Relaxed structures: MgI2 on Bi2Te2S

In the stack, the two sheets are strained by up to about 3% to share a cell.

The stack (Bi14I14Mg7S7Te14), relaxed in r2SCAN+rVV10:
56
Lattice="11.1112 0 0 -5.5556 9.6226 0 0 0 28.2215" pbc="T T F"
Te 0 0 6.968
Te 7.143 1.375 6.969
Te 3.175 2.75 6.969
Te -0.792 4.124 6.969
Te 6.349 5.499 6.969
Te 2.38 6.874 6.969
Te -1.588 8.247 6.97
Bi 4.763 0.918 8.767
Bi 0.793 2.292 8.765
Bi 7.935 3.666 8.767
Bi 3.969 5.039 8.766
Bi 0 6.416 8.768
Bi -3.968 7.79 8.764
Bi 3.174 9.165 8.765
S 2.38 0.46 10.524
S 9.523 1.83 10.521
S 5.557 3.209 10.517
S 1.589 4.582 10.523
S -2.38 5.956 10.523
S 4.763 7.331 10.525
S 0.791 8.707 10.52
Bi 7.143 1.375 12.283
Bi 3.176 2.748 12.279
Bi -0.795 4.121 12.272
Bi 6.35 5.5 12.281
Bi 2.384 6.876 12.272
Bi -1.591 8.251 12.276
Bi -5.555 9.621 12.28
Te 4.759 0.917 14.085
Te 0.806 2.291 14.074
Te 7.939 3.658 14.081
Te 3.972 5.05 14.074
Te -0.005 6.412 14.053
Te -3.972 7.785 14.085
Te 3.169 9.172 14.081
I 6.667 1.09 17.879
I -0.498 2.462 17.894
I 3.477 3.822 17.893
I 7.45 5.219 17.883
I 0.315 6.589 17.923
I 4.287 7.949 17.885
I -2.861 9.342 17.879
Mg 0.313 0.159 19.557
Mg 4.287 1.552 19.555
Mg 8.259 2.926 19.557
Mg 1.093 4.295 19.562
Mg 5.073 5.656 19.555
Mg -2.087 7.051 19.552
Mg 1.899 8.417 19.554
I 9.04 0.625 21.206
I 1.895 2.001 21.207
I 5.869 3.377 21.208
I -1.281 4.754 21.21
I 2.694 6.126 21.209
I 6.658 7.501 21.21
I -0.486 8.879 21.206
